Relaxed structures from a DFT study of S on N's site at the inversion domain boundary of the type IDB* on (10-10) in InN (P63mc)

They can include metastable forms and reference structures, such as a clean host or a free molecule. Learned potentials proposed many of the starting structures, and made any amorphous part.

A guest at one site (In144N143S, charge +1), relaxed in r2SCAN:
288
Lattice="10.6427 0 0 0 11.4441 0 0 0 36.9844" pbc="T T T"
In 7.096 0.009 0.946
N 3.58 3.566 0.895
N 10.612 3.566 0.895
In 0.002 5.743 0.943
In 3.548 5.743 0.944
N 3.571 9.278 0.94
N 10.622 9.277 0.94
In 3.582 11.433 0.927
In 10.611 11.433 0.927
N 7.096 3.556 0.956
In 7.096 5.726 0.951
N 7.096 9.282 0.956
In 1.775 2.756 1.661
N 1.775 6.484 1.945
In 1.775 8.661 1.94
N 1.775 0.638 1.951
N 5.325 0.703 1.986
N 8.868 0.703 1.986
In 5.322 2.869 1.973
In 8.87 2.869 1.973
N 5.32 6.407 1.987
N 8.873 6.407 1.987
In 5.33 8.578 1.974
In 8.863 8.578 1.974
In 1.775 0.031 4.036
S 1.774 3.581 4.022
N 5.348 3.571 4.029
N 8.843 3.571 4.029
In 5.319 5.748 4.04
In 8.873 5.748 4.04
In 1.775 6.096 4.037
N 1.775 9.283 4.033
N 5.343 9.278 4.023
N 8.85 9.278 4.023
In 5.35 11.434 4.022
In 8.842 11.434 4.022
N 3.572 0.634 5.086
N 10.62 0.634 5.086
N 7.096 0.708 5.071
In 7.096 2.874 5.068
N 7.096 6.413 5.067
N 3.58 6.49 5.086
N 10.612 6.49 5.086
In 7.096 8.578 5.068
In 3.578 8.664 5.08
In 10.615 8.664 5.08
In 3.79 2.753 5.218
In 10.402 2.753 5.218
In 7.096 0.02 7.137
N 7.096 3.573 7.118
In 7.096 5.741 7.132
In 3.554 5.752 7.131
In 10.638 5.752 7.131
N 3.551 9.29 7.139
N 7.096 9.297 7.109
N 10.641 9.29 7.139
N 3.576 3.582 7.165
N 10.615 3.581 7.165
In 3.553 11.441 7.177
In 10.639 11.441 7.177
N 1.774 0.704 8.124
N 5.328 0.705 8.131
N 8.863 0.705 8.131
In 1.774 2.905 8.133
N 1.774 6.396 8.118
N 5.326 6.409 8.125
N 8.866 6.409 8.125
In 1.774 8.603 8.129
In 5.333 8.614 8.132
In 8.859 8.614 8.132
In 5.35 2.914 8.185
In 8.841 2.914 8.185
In 1.773 0.676 10.298
In 5.324 0.66 10.304
In 8.865 0.66 10.304
N 1.773 2.882 10.283
N 5.328 2.867 10.319
N 8.861 2.867 10.319
In 1.773 6.383 10.292
In 5.322 6.39 10.296
In 8.867 6.39 10.296
N 1.773 8.588 10.278
N 5.322 8.596 10.282
N 8.867 8.596 10.282
In 0.002 3.551 11.291
In 3.544 3.551 11.291
In 7.095 3.554 11.314
N 3.548 5.712 11.283
N 7.095 5.715 11.288
N 10.641 5.713 11.283
In 0.002 9.267 11.277
In 3.545 9.268 11.277
In 7.095 9.266 11.285
N 0.003 11.432 11.283
N 3.544 11.432 11.283
N 7.095 11.428 11.293
In 0 0.69 13.343
In 3.546 0.69 13.343
In 7.094 0.69 13.349
N 0 2.856 13.333
N 3.545 2.856 13.333
N 7.094 2.855 13.35
In -0.001 6.415 13.341
In 3.546 6.415 13.341
In 7.094 6.415 13.347
N -0.001 8.581 13.324
N 3.546 8.581 13.324
N 7.094 8.58 13.331
N 1.773 5.717 14.347
N 5.319 5.716 14.349
N 8.869 5.716 14.349
N 1.773 11.438 14.348
N 5.318 11.438 14.35
N 8.87 11.438 14.35
In 1.773 3.547 14.359
In 5.316 3.546 14.363
In 8.872 3.546 14.363
In 1.773 9.268 14.352
In 5.319 9.268 14.354
In 8.869 9.268 14.354
In 1.772 0.685 16.402
In 5.319 0.685 16.404
In 8.868 0.685 16.404
N 1.772 2.855 16.4
N 5.318 2.854 16.402
N 8.869 2.854 16.402
In 1.772 6.408 16.401
In 5.319 6.408 16.403
In 8.868 6.408 16.403
N 1.772 8.577 16.394
N 5.319 8.577 16.396
N 8.868 8.577 16.396
In -0.001 3.547 17.424
In 3.545 3.547 17.424
In 7.094 3.546 17.423
N -0.001 5.716 17.416
N 3.545 5.716 17.416
N 7.094 5.716 17.416
In -0.001 9.268 17.42
In 3.545 9.268 17.42
In 7.094 9.268 17.42
N -0.001 11.437 17.417
N 3.545 11.437 17.417
N 7.094 11.438 17.416
In 3.546 0.686 19.467
In 7.093 0.686 19.466
In 10.641 0.686 19.467
N 3.545 2.855 19.467
N 7.093 2.855 19.466
N 10.641 2.855 19.467
In 3.546 6.409 19.466
In 7.093 6.408 19.466
In 10.641 6.409 19.466
N 3.546 8.578 19.464
N 7.093 8.578 19.463
N 10.641 8.578 19.464
In 1.772 3.549 20.486
In 5.32 3.549 20.486
In 8.867 3.549 20.486
N 1.772 5.718 20.484
N 5.32 5.718 20.484
N 8.867 5.718 20.484
In 1.772 9.271 20.485
In 5.32 9.271 20.484
In 8.867 9.271 20.484
N 1.772 11.44 20.484
N 5.32 11.44 20.484
N 8.867 11.44 20.484
In 1.772 0.689 22.532
In 5.32 0.689 22.532
In 8.867 0.689 22.532
N 1.772 2.859 22.532
N 5.32 2.859 22.532
N 8.867 2.859 22.532
In 1.772 6.411 22.532
In 5.32 6.411 22.532
In 8.867 6.411 22.532
N 1.772 8.581 22.532
N 5.32 8.581 22.531
N 8.867 8.581 22.531
In 3.546 3.557 23.543
In 7.093 3.557 23.543
In 10.641 3.557 23.543
In 3.546 9.279 23.543
In 7.093 9.279 23.543
In 10.641 9.279 23.543
N 3.546 0.001 23.551
N 7.093 0.001 23.551
N 10.641 0.001 23.551
N 3.546 5.723 23.551
N 7.093 5.723 23.55
N 10.641 5.723 23.551
In -0.001 0.693 25.603
In 3.546 0.693 25.603
In 7.094 0.693 25.603
N 0 2.856 25.593
N 3.545 2.856 25.593
N 7.094 2.857 25.593
In -0.001 6.416 25.602
In 3.546 6.416 25.602
In 7.094 6.416 25.602
N -0.001 8.579 25.594
N 3.546 8.579 25.594
N 7.094 8.579 25.594
N 1.772 0.019 26.594
N 5.32 0.018 26.593
N 8.868 0.018 26.593
In 1.772 3.536 26.586
In 5.319 3.536 26.583
In 8.868 3.536 26.583
N 1.772 5.741 26.594
N 5.32 5.742 26.592
N 8.868 5.742 26.592
In 1.773 9.257 26.588
In 5.32 9.257 26.586
In 8.868 9.257 26.586
In 1.774 0.042 28.749
In 5.32 0.041 28.748
In 8.87 0.041 28.748
N 1.774 3.559 28.749
N 5.319 3.559 28.745
N 8.871 3.559 28.745
In 1.774 5.765 28.749
In 5.321 5.765 28.747
In 8.87 5.765 28.747
N 1.774 9.28 28.752
N 5.32 9.28 28.75
N 8.87 9.28 28.75
N 7.095 0.718 29.748
In 0 2.882 29.728
In 3.548 2.882 29.728
In 7.095 2.881 29.718
N 7.095 6.441 29.748
In 0 8.604 29.733
In 3.547 8.604 29.733
In 7.095 8.604 29.729
N 0 0.718 29.753
N 3.547 0.718 29.753
N 0 6.44 29.752
N 3.548 6.44 29.752
In 0.001 0.012 31.793
In 3.548 0.012 31.793
In 7.096 0.011 31.788
N -0.001 3.569 31.79
N 3.55 3.569 31.79
N 7.096 3.572 31.775
In 0 5.736 31.793
In 3.549 5.736 31.793
In 7.096 5.737 31.788
N 0.001 9.29 31.796
N 3.548 9.29 31.796
N 7.096 9.29 31.791
N 1.774 0.707 32.817
N 5.324 0.708 32.813
N 8.868 0.708 32.813
In 1.774 2.877 32.793
In 5.33 2.878 32.786
In 8.861 2.878 32.786
N 1.774 6.43 32.816
N 5.324 6.431 32.814
N 8.868 6.431 32.814
In 1.774 8.6 32.806
In 5.324 8.601 32.803
In 8.868 8.601 32.803
In 5.328 0.009 34.85
In 8.865 0.009 34.85
N 5.346 3.573 34.838
N 8.846 3.573 34.838
In 1.775 0.012 34.856
N 1.775 3.563 34.854
In 1.775 5.734 34.853
In 5.329 5.741 34.854
In 8.863 5.741 34.854
N 1.775 9.287 34.867
N 5.326 9.285 34.862
N 8.866 9.285 34.862
In 3.577 2.875 35.818
In 10.615 2.875 35.818
N 3.553 0.706 35.881
N 7.096 0.701 35.891
N 10.64 0.706 35.881
In 7.096 2.871 35.88
N 0 6.42 35.885
N 3.55 6.42 35.885
N 7.096 6.426 35.898
In 3.553 8.588 35.868
In 7.096 8.596 35.883
In 10.64 8.588 35.868

A guest at one site (In144N143S, charge +1), relaxed in r2SCAN:
288
Lattice="10.6427 0 0 0 11.4441 0 0 0 36.9844" pbc="T T T"
In 3.79 11.336 0.803
In 10.402 11.336 0.803
N 3.58 3.619 0.939
N 10.611 3.619 0.939
In 3.577 5.795 0.94
In 10.615 5.795 0.94
N 3.572 9.214 0.942
N 10.62 9.214 0.942
In 7.096 0.009 0.952
N 7.096 3.543 0.956
In 7.096 5.711 0.951
N 7.096 9.283 0.956
S 1.775 0.71 2.009
N 5.349 0.701 1.999
N 8.843 0.701 1.999
In 5.319 2.877 1.987
In 8.872 2.877 1.987
In 1.774 3.224 1.991
N 1.775 6.413 1.994
N 5.342 6.407 2.003
N 8.85 6.407 2.003
In 1.775 8.605 1.993
In 5.349 8.563 2.005
In 8.843 8.563 2.005
N 5.319 3.54 4.039
N 8.872 3.54 4.039
N 5.324 9.28 4.04
N 8.868 9.28 4.04
In 5.321 0.003 4.055
In 8.87 0.003 4.055
N 1.774 3.616 4.082
In 5.329 5.712 4.053
In 8.863 5.712 4.053
In 1.775 5.794 4.088
N 1.774 9.216 4.076
In 1.775 11.336 4.372
N 3.581 0.699 5.134
N 7.096 0.688 5.069
N 10.611 0.699 5.134
In 0.001 2.871 5.077
In 3.548 2.871 5.077
In 7.096 2.854 5.069
N 3.571 6.409 5.087
N 7.096 6.413 5.07
N 10.621 6.409 5.087
In 3.581 8.561 5.092
In 7.096 8.581 5.072
In 10.611 8.561 5.092
In 7.096 0.009 7.138
N 3.55 3.563 7.121
N 7.096 3.568 7.108
N 10.641 3.563 7.121
In 7.096 5.733 7.137
N 3.552 9.294 7.122
N 7.096 9.288 7.111
N 10.639 9.294 7.122
In 3.577 0.013 7.206
In 10.615 0.013 7.205
In 3.552 5.726 7.153
In 10.64 5.726 7.153
N 1.774 0.686 8.135
N 5.347 0.696 8.149
N 8.845 0.696 8.149
In 1.774 2.895 8.13
In 5.329 2.901 8.132
In 8.863 2.901 8.132
N 1.774 6.411 8.121
N 5.326 6.408 8.127
N 8.866 6.408 8.127
In 1.774 8.617 8.124
In 5.328 8.612 8.13
In 8.864 8.612 8.13
In 1.774 0.679 10.307
In 5.33 0.683 10.313
In 8.862 0.683 10.313
N 1.774 2.883 10.281
N 5.323 2.888 10.284
N 8.868 2.888 10.284
In 1.774 6.398 10.292
In 5.323 6.395 10.296
In 8.868 6.395 10.296
N 1.774 8.605 10.276
N 5.323 8.601 10.28
N 8.868 8.601 10.28
In 0.001 3.558 11.278
In 3.547 3.559 11.278
In 7.096 3.56 11.284
N 0.001 5.721 11.282
N 3.547 5.721 11.282
N 7.096 5.722 11.288
In 0 9.277 11.274
In 3.549 9.278 11.274
In 7.096 9.276 11.28
N 3.55 11.442 11.286
N 7.096 11.439 11.3
N 10.641 11.442 11.286
In 0 0.699 13.342
In 3.548 0.699 13.342
N 0 2.865 13.325
N 3.548 2.865 13.325
N 7.095 2.866 13.329
In 0.001 6.422 13.338
In 3.547 6.422 13.338
In 7.095 6.422 13.342
N 0 8.588 13.322
N 3.548 8.588 13.322
N 7.095 8.588 13.327
In 7.095 0.699 13.351
N 1.774 0.001 14.347
In 1.774 3.554 14.35
N 1.774 5.724 14.345
N 5.32 5.724 14.346
N 8.87 5.724 14.346
In 1.774 9.275 14.348
In 5.321 9.275 14.35
In 8.87 9.275 14.35
N 5.32 0.001 14.351
N 8.871 0.001 14.351
In 5.321 3.554 14.351
In 8.87 3.554 14.351
In 1.774 0.692 16.399
In 5.321 0.693 16.401
In 8.87 0.693 16.401
N 1.774 2.862 16.393
N 5.321 2.862 16.394
N 8.869 2.862 16.394
In 1.774 6.415 16.397
In 5.321 6.415 16.398
In 8.869 6.414 16.398
N 1.774 8.584 16.391
N 5.321 8.583 16.393
N 8.869 8.583 16.393
N 0.001 -0.001 17.415
N 3.547 -0.001 17.414
N 7.095 -0.001 17.414
In 0 3.553 17.416
In 3.547 3.553 17.416
In 7.095 3.553 17.416
N 0.001 5.722 17.413
N 3.547 5.722 17.413
N 7.095 5.722 17.413
In 0 9.274 17.416
In 3.547 9.274 17.416
In 7.095 9.274 17.415
In 0 0.691 19.462
In 3.547 0.691 19.462
In 7.095 0.691 19.462
N 0 2.861 19.461
N 3.547 2.861 19.461
N 7.095 2.861 19.461
In 0 6.413 19.462
In 3.547 6.413 19.462
In 7.095 6.413 19.461
N 0 8.583 19.46
N 3.547 8.583 19.46
N 7.095 8.583 19.46
N 1.774 0 20.48
N 5.321 0 20.48
N 8.869 0 20.48
In 1.774 3.554 20.48
In 5.321 3.553 20.48
In 8.869 3.553 20.48
N 1.774 5.722 20.481
N 5.321 5.722 20.481
N 8.869 5.722 20.481
In 1.774 9.275 20.479
In 5.321 9.275 20.479
In 8.869 9.275 20.479
In 1.774 0.692 22.526
In 5.321 0.692 22.527
In 8.869 0.692 22.527
N 1.774 2.862 22.528
N 5.321 2.862 22.529
N 8.869 2.862 22.529
In 1.774 6.414 22.527
In 5.321 6.414 22.527
In 8.869 6.414 22.527
N 1.774 8.584 22.527
N 5.321 8.584 22.528
N 8.869 8.584 22.528
N 0 0.004 23.546
N 3.547 0.004 23.546
N 7.095 0.004 23.546
In 0 3.56 23.538
In 3.547 3.56 23.538
In 7.095 3.56 23.539
N 0 5.726 23.548
N 3.547 5.726 23.548
N 7.095 5.726 23.548
In 0 9.282 23.537
In 3.547 9.282 23.537
In 7.095 9.282 23.537
In 0.001 0.696 25.595
In 3.546 0.695 25.595
In 7.095 0.695 25.596
N 0 2.859 25.59
N 3.547 2.859 25.59
N 7.095 2.859 25.591
In 0 6.417 25.598
In 3.547 6.417 25.598
In 7.095 6.417 25.598
N 0 8.58 25.589
N 3.546 8.58 25.589
N 7.095 8.58 25.589
N 1.773 0.019 26.587
N 5.32 0.019 26.584
N 8.87 0.019 26.584
In 1.773 3.537 26.583
In 5.32 3.537 26.582
In 8.869 3.537 26.582
N 1.773 5.743 26.592
N 5.321 5.743 26.59
N 8.869 5.743 26.59
In 1.773 9.258 26.581
In 5.32 9.257 26.579
In 8.869 9.258 26.579
In 1.774 0.044 28.739
In 5.317 0.045 28.735
In 8.873 0.045 28.735
N 1.773 3.56 28.749
N 5.319 3.56 28.747
N 8.871 3.56 28.747
In 1.773 5.765 28.745
In 5.319 5.765 28.743
In 8.87 5.765 28.743
N 1.773 9.281 28.747
N 5.32 9.282 28.745
N 8.87 9.282 28.745
N 0.001 0.719 29.745
N 3.546 0.719 29.745
N 7.095 0.721 29.727
In 0.001 2.883 29.729
In 3.546 2.883 29.729
In 7.095 2.884 29.723
N 7.095 6.44 29.745
In 0 8.603 29.726
In 3.547 8.603 29.726
In 7.095 8.602 29.72
N 0 6.44 29.752
N 3.547 6.44 29.752
In 0.003 0.008 31.781
In 3.544 0.008 31.781
In 7.095 0.008 31.756
N 0.002 3.566 31.795
N 3.545 3.566 31.795
N 7.095 3.568 31.787
In 0 5.732 31.79
In 3.547 5.732 31.79
In 7.095 5.733 31.783
N -0.001 9.286 31.793
N 3.549 9.286 31.793
N 7.095 9.286 31.785
N 1.774 0.701 32.813
N 5.328 0.71 32.78
N 8.862 0.71 32.78
In 1.774 2.871 32.804
In 5.323 2.88 32.798
In 8.867 2.88 32.798
N 1.774 6.424 32.817
N 5.323 6.423 32.814
N 8.867 6.423 32.814
In 1.774 8.595 32.798
In 5.325 8.592 32.796
In 8.865 8.592 32.796
In 1.774 0.006 34.848
In 5.349 0.008 34.8
In 8.842 0.008 34.8
In 5.332 5.723 34.85
In 8.859 5.723 34.85
N 1.774 3.545 34.871
N 5.325 3.554 34.861
N 8.865 3.554 34.861
In 1.774 5.715 34.851
N 1.774 9.285 34.862
N 5.328 9.284 34.858
N 8.863 9.284 34.858
N 3.575 0.702 35.838
N 10.616 0.702 35.838
In 3.551 8.568 35.846
In 10.64 8.568 35.846
N 7.095 0.691 35.886
In 3.554 2.879 35.885
In 7.095 2.865 35.883
In 10.637 2.879 35.885
N 3.55 6.412 35.868
N 7.095 6.417 35.896
N 10.64 6.412 35.868
In 7.095 8.587 35.885

A guest at one site (In144N143S, charge +1), relaxed in r2SCAN:
288
Lattice="10.6427 0 0 0 11.4441 0 0 0 36.9844" pbc="T T T"
S 0 3.575 0.946
In 3.575 11.428 0.948
In 7.068 11.427 0.948
In 0 0.025 0.961
N 3.575 3.565 0.956
N 7.068 3.565 0.956
In 3.546 5.741 0.967
In 7.098 5.741 0.967
In 0.001 6.09 0.963
N 0 9.277 0.961
N 3.568 9.272 0.951
N 7.076 9.271 0.951
N 1.798 0.632 2.012
N 8.846 0.632 2.013
N 5.322 0.703 1.999
In 5.322 2.872 2.002
N 5.322 6.406 1.998
N 1.806 6.483 2.015
N 8.837 6.483 2.015
In 5.322 8.574 2.003
In 1.803 8.659 2.014
In 8.84 8.659 2.014
In 2.015 2.754 2.15
In 8.628 2.754 2.15
N 5.321 9.281 4.042
In 5.321 0.008 4.055
N 1.801 3.565 4.1
N 5.321 3.555 4.053
N 8.841 3.565 4.1
In 1.779 5.743 4.054
In 5.321 5.73 4.057
In 8.863 5.743 4.055
N 1.776 9.276 4.071
N 8.866 9.276 4.071
In 1.776 11.433 4.095
In 8.865 11.432 4.095
N 0 0.704 5.076
N 3.553 0.702 5.081
N 7.088 0.702 5.081
In -0.001 2.866 5.083
In 3.574 2.868 5.133
In 7.067 2.868 5.133
N 0 6.408 5.067
N 3.551 6.417 5.076
N 7.091 6.417 5.076
In 0 8.575 5.081
In 3.557 8.583 5.083
In 7.085 8.583 5.083
In -0.001 0.016 7.147
In 3.551 0.014 7.15
In 7.09 0.014 7.15
N 10.642 3.573 7.119
In -0.001 5.737 7.139
In 3.548 5.746 7.146
In 7.093 5.746 7.146
N -0.001 9.296 7.115
N 3.549 9.295 7.119
N 7.092 9.295 7.119
N 3.553 3.582 7.153
N 7.087 3.582 7.153
N 1.774 0.695 8.123
N 5.32 0.696 8.132
N 8.867 0.695 8.123
In 1.769 2.901 8.135
In 8.871 2.901 8.135
N 1.77 6.417 8.119
N 5.32 6.42 8.126
N 8.871 6.417 8.119
In 1.772 8.623 8.126
In 5.32 8.625 8.133
In 8.868 8.623 8.126
In 5.32 2.904 8.161
In 1.772 0.671 10.292
In 5.32 0.666 10.301
In 8.867 0.671 10.292
N 1.771 2.877 10.285
N 5.32 2.871 10.304
N 8.869 2.877 10.285
In 1.772 6.395 10.288
In 5.32 6.396 10.294
In 8.868 6.395 10.288
N 1.772 8.601 10.277
N 5.32 8.602 10.284
N 8.868 8.601 10.277
In 3.543 3.554 11.283
In 7.097 3.554 11.283
In 10.641 3.553 11.28
N 3.545 5.717 11.28
N 7.095 5.717 11.28
N 10.641 5.717 11.279
In 3.544 9.273 11.277
In 7.096 9.273 11.277
In 10.641 9.274 11.274
N 3.543 11.436 11.284
N 7.096 11.436 11.284
N 10.641 11.438 11.281
In 3.545 0.696 13.338
In 7.095 0.696 13.338
In 10.641 0.695 13.336
N 3.544 2.862 13.329
N 7.095 2.862 13.329
N 10.641 2.862 13.326
In 3.545 6.418 13.336
In 7.094 6.418 13.336
In 10.641 6.418 13.335
N 3.546 8.583 13.324
N 7.094 8.583 13.324
N 10.641 8.584 13.322
In 5.32 3.55 14.349
N 1.772 5.721 14.343
N 5.32 5.72 14.342
N 8.868 5.721 14.343
In 1.772 9.272 14.347
In 5.32 9.272 14.346
In 8.868 9.272 14.347
N 1.771 11.442 14.345
N 5.32 11.442 14.344
N 8.868 11.442 14.345
In 1.771 3.551 14.35
In 8.869 3.551 14.35
In 1.772 0.69 16.395
In 5.32 0.69 16.395
In 8.868 0.69 16.395
N 1.772 2.859 16.393
N 5.32 2.859 16.392
N 8.868 2.859 16.393
In 1.772 6.412 16.394
In 5.32 6.412 16.394
In 8.868 6.412 16.394
N 1.772 8.581 16.391
N 5.32 8.581 16.391
N 8.868 8.581 16.391
In 3.546 3.55 17.413
In 7.094 3.55 17.413
In 10.641 3.55 17.414
N 3.546 5.72 17.411
N 7.094 5.72 17.411
N 10.641 5.72 17.411
In 3.546 9.272 17.413
In 7.094 9.272 17.413
In 10.641 9.272 17.413
N 3.546 11.441 17.411
N 7.094 11.441 17.411
N 10.641 11.441 17.412
In -0.001 0.69 19.459
In 3.547 0.69 19.459
In 7.094 0.69 19.459
N -0.001 2.859 19.459
N 3.547 2.859 19.459
N 7.094 2.859 19.459
In -0.001 6.412 19.458
In 3.547 6.412 19.458
In 7.094 6.412 19.458
N -0.001 8.581 19.459
N 3.547 8.581 19.459
N 7.094 8.581 19.459
N 1.773 -0.001 20.479
N 5.32 -0.001 20.479
N 8.868 -0.001 20.479
In 1.773 3.553 20.476
In 5.32 3.553 20.476
In 8.868 3.553 20.476
N 1.773 5.722 20.478
N 5.32 5.722 20.478
N 8.868 5.722 20.478
In 1.773 9.274 20.477
In 5.32 9.274 20.477
In 8.868 9.274 20.477
In 1.773 0.692 22.525
In 5.321 0.692 22.525
In 8.869 0.692 22.525
N 1.772 2.862 22.525
N 5.321 2.862 22.525
N 8.87 2.862 22.525
In 1.773 6.415 22.524
In 5.321 6.415 22.524
In 8.869 6.415 22.524
N 1.773 8.584 22.526
N 5.321 8.584 22.526
N 8.869 8.584 22.526
N 0 0.005 23.548
N 3.547 0.005 23.546
N 7.095 0.005 23.546
In 0 3.56 23.534
In 3.546 3.56 23.532
In 7.096 3.56 23.532
N 0 5.727 23.547
N 3.547 5.727 23.545
N 7.095 5.727 23.545
In 0 9.283 23.536
In 3.547 9.283 23.535
In 7.095 9.283 23.535
In 0 0.696 25.597
In 3.547 0.696 25.595
In 7.096 0.696 25.595
N 0 2.859 25.587
N 3.546 2.859 25.584
N 7.097 2.859 25.584
In 0 6.419 25.596
In 3.546 6.42 25.593
In 7.097 6.42 25.593
N 0 8.582 25.589
N 3.547 8.583 25.588
N 7.097 8.583 25.588
N 1.774 0.021 26.591
N 5.322 0.02 26.587
N 8.869 0.021 26.591
In 1.774 3.54 26.575
In 5.322 3.542 26.565
In 8.869 3.54 26.575
N 1.774 5.745 26.59
N 5.322 5.747 26.584
N 8.869 5.745 26.59
In 1.774 9.259 26.58
In 5.322 9.258 26.576
In 8.87 9.259 26.58
In 1.775 0.04 28.744
In 5.323 0.039 28.739
In 8.87 0.04 28.744
N 1.777 3.558 28.742
N 5.323 3.559 28.727
N 8.869 3.558 28.742
In 1.776 5.764 28.743
In 5.323 5.765 28.737
In 8.87 5.764 28.743
N 1.775 9.279 28.747
N 5.323 9.278 28.742
N 8.871 9.279 28.747
N 3.551 0.715 29.747
N 7.095 0.715 29.747
In 0.001 2.878 29.713
In 3.557 2.879 29.707
In 7.089 2.879 29.707
N 0.001 6.437 29.75
N 3.551 6.438 29.748
N 7.095 6.438 29.748
In 0.001 8.602 29.727
In 3.551 8.601 29.724
In 7.095 8.601 29.723
N 0.001 0.714 29.751
In 0.002 0.006 31.79
In 3.555 0.003 31.784
In 7.091 0.003 31.784
N 0.002 3.56 31.782
N 3.573 3.57 31.766
N 7.073 3.57 31.766
In 0.002 5.728 31.787
In 3.556 5.735 31.787
In 7.09 5.735 31.787
N 0.002 9.284 31.795
N 3.553 9.282 31.79
N 7.093 9.282 31.79
In 1.804 2.874 32.742
In 8.842 2.874 32.742
N 1.779 0.704 32.809
N 5.323 0.699 32.819
N 8.866 0.704 32.809
In 5.323 2.87 32.805
N 1.777 6.418 32.813
N 5.323 6.424 32.826
N 8.869 6.418 32.813
In 1.779 8.587 32.794
In 5.323 8.594 32.809
In 8.867 8.587 32.794
N 1.807 3.563 34.806
N 8.838 3.563 34.806
In 1.808 11.429 34.839
In 8.837 11.429 34.839
In 5.323 0.005 34.859
N 5.322 3.552 34.868
In 1.774 5.739 34.856
In 5.323 5.721 34.864
In 8.871 5.739 34.856
N 1.798 9.273 34.852
N 5.323 9.278 34.869
N 8.847 9.274 34.852
In 0.001 2.753 35.571
N 0.001 0.634 35.862
N 3.551 0.699 35.898
N 7.094 0.699 35.898
In 3.549 2.865 35.885
In 7.096 2.865 35.885
N 3.546 6.403 35.9
N 7.099 6.403 35.9
N 0.001 6.481 35.857
In 3.556 8.575 35.887
In 7.089 8.575 35.887
In 0.001 8.658 35.853
